Relaxed structures from a DFT study of one Mn atom on free-standing monolayer 1H-WSe2 with one Se vacancy in the upper face

They can include metastable forms and reference structures, such as a clean host or a free molecule. Learned potentials proposed many of the starting structures, and made any amorphous part.

A slab (MnSe53W27, net moment 3 μB), relaxed in r2SCAN+rVV10:
81
Lattice="14.8463 8.5715 0 -14.8463 8.5715 0 0 0 17" pbc="T T F"
Mn -0.001 2.064 5.843
Se -0.002 17.132 7.542
Se -1.695 2.849 7.737
Se 1.692 2.847 7.739
Se -11.51 8.568 7.713
Se 11.507 8.567 7.713
Se -6.6 5.717 7.819
Se -3.312 5.725 7.805
Se -0.001 5.723 7.782
Se 3.31 5.725 7.805
Se 6.598 5.716 7.82
Se -8.237 8.572 7.811
Se -4.945 8.576 7.831
Se -1.651 8.575 7.827
Se 1.649 8.575 7.827
Se 4.943 8.576 7.831
Se 8.235 8.572 7.811
Se -9.871 11.433 7.796
Se -6.59 11.424 7.821
Se -3.291 11.43 7.82
Se -0.001 11.425 7.818
Se 3.288 11.43 7.82
Se 6.588 11.424 7.821
Se 9.869 11.433 7.795
Se -4.96 14.272 7.792
Se -1.621 14.284 7.772
Se 1.619 14.284 7.77
Se 4.958 14.272 7.791
W -13.237 9.404 9.305
W 13.234 9.409 9.304
W -3.317 3.799 9.448
W -0.002 3.771 9.395
W 3.315 3.799 9.449
W -11.564 6.686 9.411
W 11.562 6.686 9.412
W -9.919 9.522 9.448
W 9.916 9.522 9.448
W 0.001 15.405 9.373
W -1.649 6.648 9.47
W 1.647 6.648 9.471
W -8.259 6.667 9.473
W -4.947 6.663 9.488
W 4.944 6.663 9.488
W 8.257 6.667 9.474
W -6.601 9.523 9.491
W -3.296 9.531 9.495
W -0.001 9.527 9.491
W 3.294 9.531 9.495
W 6.599 9.523 9.49
W -8.243 12.378 9.48
W -4.94 12.386 9.48
W -1.636 12.402 9.471
W 1.634 12.402 9.471
W 4.938 12.386 9.48
W 8.241 12.378 9.479
Se -1.608 2.722 11.022
Se 1.606 2.721 11.021
Se -0.001 5.641 11.106
Se -9.939 5.737 11.119
Se -6.609 5.714 11.146
Se -3.288 5.679 11.138
Se 3.286 5.679 11.139
Se 6.607 5.714 11.146
Se 9.937 5.738 11.12
Se -11.655 8.566 11.075
Se -8.282 8.574 11.136
Se -1.646 8.554 11.149
Se 1.644 8.554 11.149
Se 8.28 8.574 11.136
Se 11.653 8.568 11.074
Se -9.914 11.416 11.129
Se 9.912 11.416 11.129
Se -0.001 11.453 11.148
Se -1.589 14.406 11.076
Se 1.588 14.405 11.076
Se -4.949 8.57 11.157
Se 4.947 8.57 11.157
Se -6.593 11.434 11.151
Se 6.591 11.434 11.15
Se -3.282 11.456 11.151
Se 3.279 11.457 11.15

A slab (MnSe53W27, net moment 3 μB), relaxed in r2SCAN+rVV10:
81
Lattice="14.8463 8.5715 0 -14.8463 8.5715 0 0 0 17" pbc="T T F"
Se -2.027 14.002 6.542
Se 0.109 0.132 6.689
Se -1.641 2.977 6.803
Se 9.609 5.592 6.779
Se 11.528 8.546 6.792
Se -4.943 2.861 6.933
Se 1.709 2.905 6.913
Se 8.205 8.56 6.928
Se -3.401 11.318 6.913
Se 0.04 11.43 6.926
Se 4.941 2.858 6.988
Se -9.835 5.699 6.974
Se -6.577 5.704 6.989
Se -3.298 5.728 6.976
Se 0.016 5.75 6.962
Se 3.283 5.737 6.979
Se 6.498 5.699 6.976
Se -8.238 8.546 7.004
Se -4.968 8.534 6.989
Se -11.447 8.576 6.951
Se -1.649 8.572 6.981
Se 1.654 8.59 6.983
Se 4.928 8.581 6.981
Se -6.678 11.353 6.973
Se 6.601 11.429 6.987
Se 3.307 11.456 6.995
Se 1.667 14.372 7.058
Mn -1.441 15.869 7.789
W -1.517 1.124 8.404
W -3.636 15.039 8.409
W -13.16 9.524 8.538
W -1.695 12.31 8.474
W -6.567 3.793 8.636
W -3.258 3.78 8.596
W 0.017 3.794 8.576
W 3.301 3.83 8.644
W 8.185 6.64 8.597
W -1.641 6.664 8.638
W 1.647 6.683 8.648
W -3.327 9.499 8.642
W 6.598 9.51 8.633
W 9.901 9.504 8.552
W 0.003 9.554 8.631
W -5.028 12.359 8.58
W 1.647 12.412 8.645
W 6.567 3.798 8.653
W -8.215 6.642 8.671
W -4.938 6.649 8.662
W -11.42 6.674 8.664
W 4.905 6.681 8.658
W -9.879 9.534 8.664
W -6.605 9.484 8.668
W 3.3 9.541 8.654
W 4.967 12.394 8.663
W 0.56 15.709 8.826
Se -1.589 14.453 9.834
Se 11.681 8.495 10.005
Se -3.308 11.468 10.233
Se -1.579 2.781 10.259
Se 1.622 2.794 10.26
Se 4.933 2.869 10.331
Se -6.561 5.675 10.33
Se -3.27 5.667 10.296
Se 0.004 5.683 10.285
Se 3.27 5.72 10.329
Se 6.564 5.721 10.306
Se 9.814 5.669 10.292
Se -11.581 8.592 10.299
Se -8.248 8.555 10.342
Se -4.94 8.552 10.336
Se -1.643 8.579 10.299
Se 1.634 8.597 10.311
Se 4.949 8.588 10.321
Se 8.29 8.56 10.257
Se -6.615 11.41 10.305
Se 3.288 11.446 10.314
Se 6.626 11.409 10.305
Se 9.949 11.362 10.259
Se -0.064 11.498 10.255
Se -9.83 5.7 10.357
Se 1.767 14.298 10.458

A slab (MnSe53W27, net moment 1 μB), relaxed in r2SCAN+rVV10:
81
Lattice="14.8463 8.5715 0 -14.8463 8.5715 0 0 0 17" pbc="T T F"
Mn -0.001 15.132 6.185
Se -0.002 0.194 7.073
Se -11.491 8.602 7.338
Se 11.488 8.602 7.337
Se -1.853 14.179 7.256
Se 1.852 14.179 7.256
Se -1.688 2.857 7.398
Se 1.686 2.857 7.398
Se -9.825 5.699 7.419
Se -0.001 5.704 7.445
Se 9.823 5.699 7.419
Se -3.327 11.382 7.44
Se -0.001 11.384 7.399
Se 3.325 11.382 7.44
Se 4.966 2.866 7.453
Se -6.578 5.708 7.479
Se -3.303 5.707 7.469
Se 3.301 5.707 7.469
Se 6.576 5.708 7.479
Se -1.657 8.546 7.47
Se 1.654 8.546 7.47
Se -8.223 8.569 7.463
Se -4.948 8.552 7.485
Se 4.946 8.552 7.485
Se 8.221 8.569 7.463
Se -6.607 11.414 7.471
Se 6.605 11.414 7.471
Se 9.878 11.438 7.453
W 0 15.461 8.847
W -13.243 9.396 8.936
W 13.24 9.396 8.936
W -11.514 6.712 9.008
W 11.512 6.712 9.008
W -1.632 12.364 9.048
W 1.63 12.364 9.048
W -3.303 3.784 9.11
W -0.001 3.757 9.058
W 3.301 3.784 9.11
W -1.643 6.638 9.131
W 1.641 6.638 9.131
W -8.239 6.662 9.127
W 8.237 6.663 9.127
W -9.909 9.521 9.093
W -6.595 9.517 9.145
W -3.298 9.515 9.138
W -0.001 9.52 9.113
W 3.296 9.514 9.138
W 6.593 9.517 9.145
W 9.907 9.521 9.093
W -8.25 12.372 9.14
W -4.945 12.384 9.108
W 4.943 12.383 9.108
W 8.247 12.373 9.14
W -4.937 6.652 9.154
W 4.935 6.652 9.154
Se -1.554 14.429 10.571
Se 1.553 14.428 10.572
Se -1.601 2.692 10.678
Se 1.599 2.692 10.678
Se -11.654 8.554 10.7
Se 11.652 8.554 10.7
Se -0.001 11.466 10.745
Se -4.901 14.311 10.748
Se 4.899 14.311 10.748
Se -0.001 5.633 10.773
Se -6.603 5.706 10.809
Se -3.277 5.669 10.803
Se 3.275 5.669 10.804
Se 6.601 5.706 10.809
Se -8.277 8.57 10.79
Se -4.941 8.567 10.815
Se -1.637 8.558 10.792
Se 1.634 8.558 10.792
Se 4.938 8.567 10.815
Se 8.275 8.57 10.79
Se -9.915 11.403 10.788
Se -6.582 11.434 10.798
Se 6.58 11.434 10.798
Se 9.913 11.403 10.788
Se -3.262 11.466 10.763
Se 3.26 11.466 10.764

A slab (MnSe53W27, net moment 5 μB), relaxed in r2SCAN+rVV10:
81
Lattice="14.8463 8.5715 0 -14.8463 8.5715 0 0 0 17" pbc="T T F"
Se -0.005 0.003 5.405
Mn -14.843 8.568 7.614
Se -1.593 2.737 8.265
Se 1.612 2.737 8.264
Se -4.924 2.842 8.27
Se -9.915 5.723 8.266
Se -6.593 5.709 8.269
Se -3.278 5.675 8.269
Se 0.01 5.676 8.266
Se 3.298 5.676 8.268
Se 6.613 5.709 8.269
Se -11.66 8.58 8.265
Se -8.272 8.571 8.268
Se -4.939 8.565 8.272
Se -1.639 8.56 8.269
Se 1.658 8.561 8.269
Se 4.959 8.565 8.272
Se 8.292 8.571 8.269
Se 11.679 8.581 8.265
Se -9.903 11.414 8.269
Se -6.585 11.425 8.269
Se -3.267 11.448 8.268
Se 0.01 11.439 8.269
Se 3.287 11.448 8.268
Se 6.605 11.426 8.269
Se -4.912 14.295 8.266
Se -1.566 14.377 8.264
Se 1.585 14.378 8.265
W -1.42 0.818 9.923
W 0.01 3.745 9.923
W -6.585 3.801 9.931
W -3.262 3.758 9.933
W 3.282 3.758 9.932
W -4.932 6.648 9.931
W -1.636 6.643 9.93
W 1.656 6.643 9.929
W 4.951 6.648 9.931
W -11.587 6.689 9.923
W -8.255 6.666 9.93
W 8.275 6.666 9.93
W -13.409 9.389 9.92
W -9.94 9.516 9.932
W -6.603 9.517 9.931
W -3.283 9.53 9.931
W 0.01 9.522 9.931
W 3.302 9.53 9.931
W 6.622 9.517 9.931
W 9.959 9.516 9.933
W -8.242 12.372 9.931
W -4.926 12.387 9.929
W -1.615 12.42 9.932
W 1.634 12.421 9.932
W 4.945 12.387 9.93
W -3.239 15.261 9.923
W 0.01 15.489 9.92
Se -1.585 2.735 11.585
Se 1.605 2.734 11.583
Se -4.924 2.842 11.595
Se -9.919 5.726 11.588
Se -6.594 5.71 11.593
Se -3.277 5.677 11.593
Se 0.01 5.672 11.587
Se 3.296 5.676 11.593
Se 6.614 5.71 11.592
Se -11.666 8.576 11.583
Se -8.272 8.57 11.592
Se -4.939 8.565 11.589
Se -1.639 8.559 11.592
Se 1.658 8.559 11.592
Se 4.958 8.565 11.589
Se 8.291 8.57 11.593
Se 11.684 8.575 11.585
Se -9.903 11.413 11.594
Se -6.584 11.426 11.592
Se -3.268 11.449 11.593
Se 0.01 11.44 11.594
Se 3.288 11.449 11.592
Se 6.603 11.426 11.593
Se -4.908 14.297 11.587
Se -1.566 14.385 11.584
Se 1.585 14.386 11.583

A slab (MnSe53W27, net moment 3 μB), relaxed in r2SCAN+rVV10:
81
Lattice="14.8463 8.5715 0 -14.8463 8.5715 0 0 0 17" pbc="T T F"
Se -11.222 8.418 6.558
Se 11.454 8.54 6.829
Se -4.944 2.862 6.944
Se -1.671 2.934 6.914
Se 4.966 2.887 6.904
Se -6.535 5.702 6.923
Se 6.595 5.711 6.946
Se -8.117 8.56 6.886
Se 8.21 8.551 6.922
Se -6.56 11.432 6.935
Se 3.302 11.406 6.927
Se 6.62 11.395 6.928
Se 5.048 14.201 6.864
Se -4.943 14.278 6.946
Se -1.626 14.32 6.93
Se 1.636 14.287 6.878
Se 1.657 2.845 6.997
Se -3.281 5.719 6.976
Se 0.005 5.694 6.994
Se 3.291 5.698 6.975
Se -4.887 8.576 6.959
Se -1.626 8.573 6.979
Se 1.646 8.552 6.982
Se 4.932 8.553 6.956
Se -3.264 11.442 6.964
Se 0.005 11.435 6.964
Se 0.046 0.105 7.057
Mn -12.717 9.321 8.091
W -11.466 6.659 8.44
W -9.841 9.488 8.477
W 13.007 9.592 8.513
W -6.594 3.806 8.599
W -3.299 3.805 8.633
W 3.319 3.784 8.625
W -8.2 6.651 8.553
W -4.928 6.671 8.627
W 4.948 6.653 8.627
W 8.245 6.665 8.605
W 11.562 6.7 8.582
W -6.547 9.529 8.603
W -3.267 9.541 8.64
W 0.012 9.534 8.642
W 3.301 9.525 8.625
W 6.593 9.506 8.61
W 9.854 9.506 8.579
W -8.226 12.365 8.594
W -4.929 12.382 8.617
W -1.629 12.43 8.619
W 1.679 12.407 8.585
W 4.969 12.351 8.579
W 0.028 15.288 8.587
W -0.042 3.809 8.685
W 1.65 6.645 8.656
W -1.641 6.671 8.651
W 0.415 0.853 9.577
Se -11.603 8.577 10.045
Se -9.887 5.725 10.189
Se -8.243 8.559 10.213
Se -9.876 11.355 10.221
Se 1.7 14.388 10.198
Se -6.599 5.712 10.266
Se -3.3 5.708 10.307
Se -0.013 5.726 10.332
Se 3.318 5.686 10.302
Se 6.611 5.691 10.274
Se 9.921 5.73 10.259
Se -4.927 8.58 10.293
Se -1.633 8.588 10.315
Se 1.662 8.576 10.304
Se 4.949 8.566 10.287
Se 8.236 8.559 10.277
Se 11.522 8.58 10.25
Se -6.581 11.427 10.276
Se 6.6 11.423 10.265
Se 9.873 11.406 10.265
Se -3.268 11.467 10.293
Se 0.032 11.479 10.276
Se 3.31 11.455 10.269
Se -1.598 14.399 10.27
Se -1.669 2.79 10.35
Se 1.616 2.93 10.442

A slab (MnSe53W27, net moment 1 μB), relaxed in r2SCAN+rVV10:
81
Lattice="14.8463 8.5715 0 -14.8463 8.5715 0 0 0 17" pbc="T T F"
Mn 13.069 8.159 6.447
Se 10.865 8.475 6.61
Se -14.391 8.589 6.724
Se -1.641 14.221 6.864
Se -5.085 14.204 7.038
Se 1.736 14.25 7.025
Se -1.618 2.733 7.089
Se -5.004 2.912 7.092
Se 1.746 2.916 7.107
Se -3.294 5.697 7.134
Se 0.016 5.726 7.12
Se -11.423 8.625 7.147
Se -1.651 8.56 7.139
Se 8.043 8.583 7.142
Se -3.325 11.394 7.095
Se 0.026 11.401 7.093
Se -9.868 5.726 7.17
Se -6.61 5.731 7.183
Se 3.312 5.731 7.195
Se 6.536 5.705 7.182
Se -8.225 8.576 7.203
Se -4.957 8.557 7.172
Se 1.656 8.572 7.174
Se 4.901 8.581 7.212
Se -9.87 11.438 7.203
Se -6.632 11.4 7.176
Se 3.316 11.422 7.169
Se 6.566 11.444 7.197
W 11.497 6.67 8.517
W 0.004 15.347 8.487
W -1.156 0.841 8.694
W 1.618 0.992 8.708
W -3.284 3.74 8.74
W 0.027 3.792 8.744
W 9.81 9.552 8.682
W -1.645 12.408 8.69
W -6.601 3.819 8.831
W -1.638 6.644 8.798
W -11.557 6.704 8.77
W -4.931 6.651 8.831
W 1.638 6.665 8.836
W 8.218 6.669 8.783
W -3.293 9.525 8.803
W -0.012 9.533 8.802
W -4.949 12.379 8.774
W 1.633 12.408 8.763
W 3.32 3.82 8.854
W 6.602 3.817 8.865
W -8.247 6.678 8.865
W 4.931 6.682 8.879
W -9.858 9.546 8.872
W -6.583 9.517 8.863
W 3.27 9.544 8.866
W 6.538 9.543 8.877
W 4.929 12.407 8.853
Se 11.714 8.591 10.119
Se -1.634 14.454 10.202
Se 1.506 14.435 10.324
Se -1.558 2.706 10.378
Se 1.604 2.802 10.45
Se -3.266 5.629 10.446
Se 9.982 5.779 10.351
Se -11.647 8.598 10.446
Se 9.935 11.377 10.426
Se -3.252 11.486 10.419
Se -0.039 11.493 10.418
Se 4.958 2.871 10.544
Se -6.578 5.71 10.511
Se -0.013 5.663 10.461
Se 3.273 5.716 10.53
Se 6.623 5.737 10.516
Se -9.954 5.757 10.497
Se -8.233 8.573 10.547
Se -4.907 8.562 10.501
Se -1.651 8.562 10.465
Se 1.604 8.582 10.503
Se 8.285 8.583 10.454
Se -6.552 11.452 10.504
Se 3.239 11.49 10.499
Se 6.591 11.464 10.524
Se 4.911 8.591 10.553

A slab (MnSe53W27, net moment 1 μB), relaxed in r2SCAN+rVV10:
81
Lattice="14.8463 8.5715 0 -14.8463 8.5715 0 0 0 17" pbc="T T F"
Se -0.001 -0.001 6.733
Se -1.655 2.878 6.803
Se 1.653 2.878 6.804
Se -11.528 8.564 6.804
Se 11.525 8.564 6.803
Se -1.667 14.271 6.803
Se 1.665 14.271 6.803
Se -4.95 2.857 6.868
Se 4.947 2.857 6.868
Se -9.885 5.706 6.861
Se -6.593 5.713 6.877
Se -3.302 5.715 6.873
Se -0.001 5.73 6.861
Se 3.3 5.715 6.873
Se 6.591 5.713 6.877
Se 9.882 5.706 6.861
Se -8.247 8.572 6.873
Se -4.95 8.571 6.886
Se -1.653 8.577 6.877
Se 1.651 8.577 6.877
Se 4.948 8.571 6.886
Se 8.245 8.572 6.873
Se -6.603 11.423 6.877
Se -3.301 11.426 6.873
Se -0.001 11.428 6.868
Se 3.299 11.426 6.873
Se 6.601 11.423 6.877
W -1.622 0.935 8.418
W 1.619 0.935 8.42
W -0.001 15.271 8.418
W -6.596 3.807 8.541
W -3.285 3.794 8.521
W -0.001 3.793 8.489
W 3.283 3.794 8.521
W 6.593 3.807 8.541
W -11.563 6.675 8.489
W -8.25 6.667 8.536
W -4.946 6.662 8.547
W -1.651 6.666 8.536
W 1.649 6.666 8.536
W 4.944 6.662 8.547
W 8.247 6.667 8.536
W 11.561 6.675 8.489
W -9.919 9.518 8.521
W -6.605 9.523 8.547
W -3.298 9.529 8.547
W -0.001 9.528 8.541
W 3.296 9.529 8.547
W 6.603 9.523 8.547
W 9.917 9.518 8.521
W -4.949 12.381 8.536
W -1.645 12.402 8.521
W 1.643 12.401 8.521
W 4.947 12.381 8.536
Se -4.932 2.846 10.192
Se -1.603 2.787 10.155
Se 1.6 2.787 10.155
Se 4.93 2.847 10.193
Se -9.922 5.728 10.182
Se -6.602 5.712 10.208
Se -3.288 5.692 10.201
Se -0.001 5.687 10.182
Se 3.286 5.693 10.201
Se 6.6 5.712 10.208
Se 9.92 5.728 10.182
Se -11.633 8.564 10.155
Se -8.273 8.571 10.201
Se -4.95 8.571 10.211
Se -1.648 8.57 10.208
Se 1.645 8.57 10.208
Se 4.948 8.571 10.212
Se 8.271 8.572 10.201
Se 11.63 8.564 10.155
Se -6.6 11.432 10.208
Se -3.288 11.449 10.201
Se -0.001 11.449 10.192
Se 3.285 11.449 10.201
Se 6.598 11.432 10.208
Se -1.614 14.362 10.155
Se 1.612 14.362 10.155
Mn 14.843 8.57 10.267

A slab (MnSe53W27, net moment 3 μB), relaxed in r2SCAN+rVV10:
81
Lattice="14.8463 8.5715 0 -14.8463 8.5715 0 0 0 17" pbc="T T F"
Mn -1.75 1.01 5.869
Se 0.021 17.127 7.52
Se 1.67 2.829 7.73
Se -4.99 2.88 7.741
Se -1.676 2.945 7.663
Se -11.547 8.591 7.723
Se 11.463 8.55 7.667
Se -1.618 14.277 7.726
Se 1.637 14.268 7.718
Se 4.949 2.863 7.788
Se -9.895 5.712 7.764
Se -6.612 5.732 7.786
Se -3.32 5.747 7.772
Se 0.008 5.736 7.766
Se 3.296 5.714 7.79
Se 6.586 5.714 7.799
Se -8.257 8.584 7.792
Se -4.96 8.588 7.805
Se -1.657 8.582 7.798
Se 1.645 8.578 7.801
Se 4.93 8.57 7.805
Se 8.211 8.572 7.772
Se -6.609 11.429 7.802
Se -3.303 11.43 7.79
Se -0.006 11.422 7.785
Se 3.285 11.427 7.791
Se 6.577 11.43 7.786
Se -4.963 14.268 7.767
W -1.613 0.943 9.221
W -13.3 9.408 9.323
W 0.054 15.371 9.317
W -6.611 3.817 9.439
W -3.32 3.802 9.397
W 0.001 3.776 9.374
W 3.283 3.791 9.435
W -8.268 6.675 9.449
W -1.654 6.658 9.442
W 8.254 6.674 9.442
W -9.931 9.527 9.441
W 9.895 9.545 9.397
W -1.642 12.401 9.433
W 1.631 12.405 9.438
W 4.932 12.392 9.448
W -3.266 15.25 9.375
W 3.271 15.251 9.389
W 6.589 3.81 9.465
W -4.959 6.673 9.457
W 1.644 6.662 9.454
W 4.936 6.662 9.468
W -6.614 9.529 9.47
W -3.303 9.536 9.467
W -0.006 9.53 9.463
W 3.287 9.533 9.469
W 6.589 9.528 9.457
W -4.948 12.387 9.455
Se -1.62 2.748 10.993
Se 1.578 2.727 11.028
Se 11.663 8.604 10.988
Se -1.569 14.408 11.026
Se 4.917 2.849 11.117
Se -4.938 2.851 11.083
Se -9.943 5.739 11.093
Se -6.615 5.716 11.114
Se -3.297 5.681 11.097
Se -0.008 5.656 11.084
Se 3.276 5.684 11.122
Se 6.606 5.723 11.123
Se 9.946 5.75 11.085
Se -11.675 8.561 11.059
Se -8.29 8.575 11.121
Se -4.956 8.575 11.131
Se -1.653 8.56 11.122
Se 1.638 8.566 11.13
Se 4.943 8.574 11.131
Se 8.28 8.586 11.098
Se -6.6 11.44 11.131
Se 6.588 11.441 11.114
Se -3.285 11.462 11.122
Se -0.008 11.457 11.115
Se 3.275 11.46 11.119
Se 1.596 14.395 11.059

A slab (MnSe53W27, net moment 3 μB), relaxed in r2SCAN+rVV10:
81
Lattice="14.8463 8.5715 0 -14.8463 8.5715 0 0 0 17" pbc="T T F"
Mn 13.063 7.55 5.842
Se 0.013 0.012 7.544
Se -1.663 2.898 7.715
Se 11.538 8.621 7.742
Se -1.619 14.26 7.738
Se 1.674 14.262 7.714
Se 1.669 2.841 7.771
Se -4.964 2.885 7.798
Se 4.955 2.867 7.819
Se -9.879 5.721 7.793
Se -6.596 5.732 7.822
Se -3.303 5.73 7.812
Se 0.009 5.737 7.792
Se 3.306 5.713 7.821
Se 6.597 5.721 7.828
Se 9.892 5.717 7.784
Se -11.558 8.606 7.772
Se -8.251 8.587 7.821
Se -4.953 8.58 7.832
Se -1.649 8.577 7.82
Se 1.661 8.574 7.822
Se 4.95 8.574 7.832
Se 8.236 8.584 7.806
Se -6.599 11.434 7.828
Se -3.301 11.42 7.805
Se 0.012 11.41 7.796
Se 3.307 11.426 7.812
Se 6.599 11.436 7.821
W -1.522 0.984 9.308
W 0.081 15.337 9.305
W 1.507 0.88 9.374
W -0.006 3.794 9.413
W -11.57 6.679 9.413
W 11.582 6.692 9.397
W -1.63 12.379 9.449
W 1.643 12.407 9.449
W -6.596 3.823 9.481
W -3.285 3.799 9.45
W 3.291 3.794 9.472
W 6.598 3.816 9.492
W -8.255 6.68 9.481
W -4.945 6.672 9.492
W -1.642 6.665 9.474
W 1.653 6.664 9.48
W 4.948 6.668 9.496
W 8.267 6.682 9.472
W -9.92 9.534 9.472
W -6.604 9.531 9.496
W -3.295 9.535 9.489
W 0.008 9.528 9.48
W 3.301 9.534 9.491
W 6.605 9.531 9.489
W 9.901 9.551 9.45
W -4.931 12.399 9.472
W 4.946 12.397 9.475
Se 11.689 8.609 11.023
Se -1.552 14.397 11.023
Se -1.588 2.775 11.076
Se 1.579 2.754 11.078
Se -4.927 2.857 11.131
Se 4.931 2.853 11.149
Se -9.936 5.746 11.12
Se -3.282 5.691 11.138
Se 0.003 5.676 11.12
Se 9.962 5.758 11.108
Se -11.679 8.573 11.076
Se -1.642 8.57 11.147
Se 8.287 8.586 11.141
Se 6.596 11.445 11.147
Se -3.273 11.464 11.14
Se 0.005 11.456 11.13
Se 3.283 11.464 11.137
Se 1.601 14.388 11.074
Se -6.604 5.724 11.152
Se 3.287 5.692 11.151
Se 6.618 5.727 11.151
Se -8.279 8.581 11.152
Se -4.945 8.58 11.158
Se 1.65 8.571 11.151
Se 4.953 8.58 11.158
Se -6.583 11.448 11.15

A slab (MnSe53W27, net moment 1 μB), relaxed in r2SCAN+rVV10:
81
Lattice="14.8463 8.5715 0 -14.8463 8.5715 0 0 0 17" pbc="T T F"
Mn -1.242 15.806 6.446
Se -2.078 13.742 6.609
Se 0.24 0.386 6.725
Se 11.495 8.61 6.864
Se -1.64 2.95 7.026
Se 9.755 5.636 7.038
Se -4.962 2.893 7.094
Se 1.756 2.938 7.148
Se -9.882 5.722 7.121
Se -11.45 8.625 7.107
Se 8.203 8.566 7.096
Se -3.395 11.244 7.143
Se 0.017 11.353 7.093
Se 3.284 11.442 7.135
Se 6.585 11.433 7.14
Se 1.555 14.375 7.089
Se 4.968 2.876 7.204
Se -6.598 5.72 7.175
Se -3.299 5.732 7.17
Se 0.022 5.734 7.172
Se 3.312 5.732 7.204
Se 6.554 5.699 7.177
Se -4.967 8.525 7.213
Se -1.655 8.535 7.198
Se -8.23 8.574 7.196
Se 1.656 8.553 7.184
Se 4.93 8.571 7.173
Se -6.641 11.379 7.183
W -1.555 0.902 8.488
W -3.324 15.193 8.518
W -11.551 6.699 8.745
W -13.181 9.476 8.709
W 9.922 9.514 8.69
W -1.672 12.291 8.682
W 1.595 12.429 8.741
W 0.148 15.722 8.695
W -3.287 3.782 8.764
W 0.025 3.782 8.772
W -8.257 6.657 8.837
W 8.244 6.667 8.775
W 0.004 9.517 8.832
W 3.292 9.547 8.832
W 6.601 9.528 8.804
W -4.964 12.353 8.784
W 4.932 12.402 8.798
W 8.248 12.366 8.802
W 3.336 3.833 8.873
W -4.948 6.631 8.867
W -1.639 6.636 8.854
W 1.658 6.662 8.866
W 4.948 6.684 8.864
W -9.881 9.537 8.855
W -6.597 9.5 8.88
W -3.315 9.462 8.878
W -8.242 12.38 8.866
Se -1.552 14.42 10.12
Se 11.699 8.5 10.202
Se -1.595 2.659 10.326
Se 1.62 2.757 10.447
Se 8.32 8.583 10.419
Se 9.932 11.362 10.418
Se -0.029 11.487 10.427
Se 3.239 11.501 10.447
Se -4.853 14.326 10.351
Se 1.562 14.44 10.379
Se -3.279 5.631 10.501
Se 0.006 5.644 10.499
Se -6.615 5.669 10.504
Se 3.306 5.727 10.548
Se 6.64 5.743 10.505
Se -8.262 8.547 10.531
Se -1.625 8.547 10.525
Se -11.621 8.559 10.451
Se 1.654 8.592 10.512
Se 4.959 8.612 10.502
Se -9.883 11.43 10.545
Se -6.569 11.438 10.517
Se 6.587 11.432 10.466
Se -3.274 11.454 10.455
Se 4.895 14.3 10.462
Se -4.953 8.528 10.554

A slab (MnSe53W27, net moment 3 μB), relaxed in r2SCAN+rVV10:
81
Lattice="14.8463 8.5715 0 -14.8463 8.5715 0 0 0 17" pbc="T T F"
Mn -1.246 15.808 6.446
Se -2.073 13.74 6.61
Se 0.245 0.383 6.724
Se 11.498 8.609 6.865
Se -1.635 2.947 7.026
Se 9.76 5.634 7.038
Se -4.957 2.891 7.094
Se 1.76 2.935 7.148
Se -9.877 5.72 7.121
Se -11.446 8.623 7.107
Se 8.207 8.564 7.096
Se -3.39 11.242 7.143
Se 0.022 11.35 7.092
Se 3.289 11.44 7.135
Se 6.589 11.431 7.14
Se 1.559 14.373 7.089
Se 4.973 2.874 7.204
Se -6.593 5.718 7.175
Se -3.294 5.73 7.17
Se 0.027 5.731 7.171
Se 3.317 5.73 7.204
Se 6.559 5.697 7.177
Se -4.962 8.523 7.213
Se -1.651 8.533 7.198
Se -8.225 8.572 7.196
Se 1.661 8.55 7.184
Se 4.934 8.569 7.173
Se -6.636 11.377 7.183
W -1.551 0.898 8.488
W -3.32 15.191 8.518
W -11.546 6.696 8.745
W -13.176 9.474 8.708
W 9.925 9.512 8.691
W -1.667 12.288 8.682
W 1.599 12.426 8.74
W 0.152 15.72 8.694
W -3.282 3.779 8.764
W 0.029 3.779 8.771
W -8.253 6.655 8.837
W 8.248 6.665 8.775
W 0.009 9.515 8.832
W 3.296 9.545 8.832
W 6.605 9.526 8.804
W -4.959 12.351 8.784
W 4.937 12.4 8.798
W 8.253 12.364 8.803
W 3.34 3.83 8.873
W -4.944 6.629 8.867
W -1.635 6.634 8.854
W 1.662 6.66 8.866
W 4.953 6.681 8.864
W -9.876 9.535 8.855
W -6.592 9.498 8.88
W -3.31 9.46 8.878
W -8.237 12.378 8.866
Se -1.548 14.418 10.119
Se 11.703 8.498 10.203
Se -1.59 2.656 10.325
Se 1.625 2.754 10.446
Se 8.324 8.581 10.419
Se 9.936 11.36 10.419
Se -0.024 11.484 10.427
Se 3.244 11.498 10.447
Se -4.848 14.324 10.351
Se 1.566 14.438 10.378
Se -3.274 5.629 10.501
Se 0.011 5.642 10.498
Se -6.61 5.667 10.504
Se 3.311 5.724 10.548
Se 6.644 5.74 10.505
Se -8.257 8.545 10.531
Se -1.621 8.544 10.525
Se -11.616 8.557 10.45
Se 1.658 8.589 10.512
Se 4.963 8.61 10.502
Se -9.879 11.427 10.545
Se -6.565 11.436 10.516
Se 6.591 11.43 10.466
Se -3.269 11.452 10.455
Se 4.9 14.298 10.462
Se -4.948 8.526 10.554
